Relaxed crystal structures

Co3NiPd2 (Pm), relaxed in r2SCAN:
{"group": "Pm", "cell": {"a": 4.427, "b": 4.167, "c": 4.586, "beta": 119.56}, "sites": [["Pd", "1a", 0, 0, 0], ["Co", "1a", 0.3379, 0, 0.64], ["Co", "1a", 0.6998, 0, 0.3549], ["Pd", "1b", 0.3653, 0.5, -0.0104], ["Co", "1b", 0.6662, 0.5, 0.6326], ["Ni", "1b", 0.0247, 0.5, 0.3412]]}

Co3Ni2Pd (C2/m), relaxed in r2SCAN:
{"group": "C2/m", "cell": {"a": 4.367, "b": 7.591, "c": 8.419, "beta": 100.53}, "sites": [["Pd", "4i", 0.8655, 0, 0.1291], ["Ni", "8j", 0.8724, 0.3312, 0.1327], ["Co", "4i", 0.6192, 0, 0.3817], ["Co", "8j", 0.6286, 0.331, 0.3821]]}

Co4NiPt (C2), relaxed in r2SCAN:
{"group": "C2", "cell": {"a": 4.415, "b": 7.634, "c": 8.234, "beta": 89.48}, "sites": [["Pt", "4c", 0.1739, 0, 0.132], ["Ni", "4c", 0.1702, 0.3326, 0.1317], ["Co", "4c", 0.1696, 0.6677, 0.1348], ["Co", "4c", 0.8291, -0.0005, 0.383], ["Co", "4c", 0.8395, 0.3299, 0.3802], ["Co", "4c", 0.8367, 0.6696, 0.3834]]}

Co3Ni2Pt (C2), relaxed in r2SCAN:
{"group": "C2", "cell": {"a": 4.437, "b": 7.586, "c": 8.242, "beta": 89.29}, "sites": [["Pt", "4c", 0.1723, 0, 0.1322], ["Ni", "4c", 0.1679, 0.3337, 0.131], ["Co", "4c", 0.1681, 0.6668, 0.1361], ["Co", "4c", 0.8347, 0.0047, 0.3834], ["Ni", "4c", 0.847, 0.3365, 0.3798], ["Co", "4c", 0.8422, 0.6743, 0.3821]]}

Co3Ni2Ga (C2/m), relaxed in r2SCAN:
{"group": "C2/m", "cell": {"a": 8.622, "b": 5.026, "c": 6.155, "beta": 88.8}, "sites": [["Co", "2a", 0, 0, 0], ["Co", "2b", 0, 0.5, 0], ["Co", "4e", 0.25, 0.25, 0], ["Ga", "4i", 0.1645, 0, 0.3377], ["Co", "4i", 0.6633, 0, 0.3225], ["Ni", "8j", 0.4151, 0.2463, 0.3316]]}

Co3Ni2Pt (C2/m), relaxed in r2SCAN:
{"group": "C2/m", "cell": {"a": 4.391, "b": 7.604, "c": 8.304, "beta": 89.24}, "sites": [["Pt", "4i", 0.1761, 0, 0.133], ["Ni", "8j", 0.1727, 0.3325, 0.1341], ["Co", "4i", 0.8309, 0, 0.3847], ["Co", "8j", 0.8389, 0.3306, 0.3833]]}

Co5NiPt2 (P2/m), relaxed in r2SCAN:
{"group": "P2/m", "cell": {"a": 4.393, "b": 5.289, "c": 8.311, "beta": 88.33}, "sites": [["Pt", "4o", 0.1902, 0.2514, 0.1302], ["Co", "2m", 0.6865, 0, 0.1483], ["Ni", "2n", 0.6855, 0.5, 0.1408], ["Co", "4o", 0.8302, 0.2498, 0.384], ["Co", "2m", 0.3358, 0, 0.3867], ["Co", "2n", 0.3393, 0.5, 0.3864]]}

Co4NiPt (C2), relaxed in r2SCAN:
{"group": "C2", "cell": {"a": 4.409, "b": 7.639, "c": 8.361, "beta": 99.68}, "sites": [["Pt", "4c", 0.2214, 0, 0.1313], ["Ni", "4c", 0.216, 0.3315, 0.1321], ["Co", "4c", 0.2169, 0.6676, 0.1375], ["Co", "4c", 0.6358, -0.0016, 0.3835], ["Co", "4c", 0.6253, 0.3298, 0.3813], ["Co", "4c", 0.6281, 0.6687, 0.383]]}

Co3Ni2Pd (C2/m), relaxed in r2SCAN:
{"group": "C2/m", "cell": {"a": 4.376, "b": 7.599, "c": 8.27, "beta": 89.25}, "sites": [["Pd", "4i", 0.1781, 0, 0.1301], ["Ni", "8j", 0.1732, 0.3316, 0.1349], ["Co", "4i", 0.8305, 0, 0.384], ["Co", "8j", 0.8391, 0.3304, 0.3827]]}

Co3Ni2Pt (P-1), relaxed in r2SCAN:
{"group": "P-1", "cell": {"a": 4.406, "b": 4.412, "c": 8.217, "alpha": 89.1, "beta": 90, "gamma": 119.76}, "sites": [["Pt", "2i", 0.1741, 0.1732, 0.1325], ["Ni", "2i", 0.8381, 0.5021, 0.1325], ["Co", "2i", 0.5024, 0.8354, 0.1345], ["Co", "2i", 0.8315, 0.8259, 0.3852], ["Ni", "2i", 0.5117, 0.1677, 0.38], ["Co", "2i", 0.1741, 0.51, 0.3819]]}
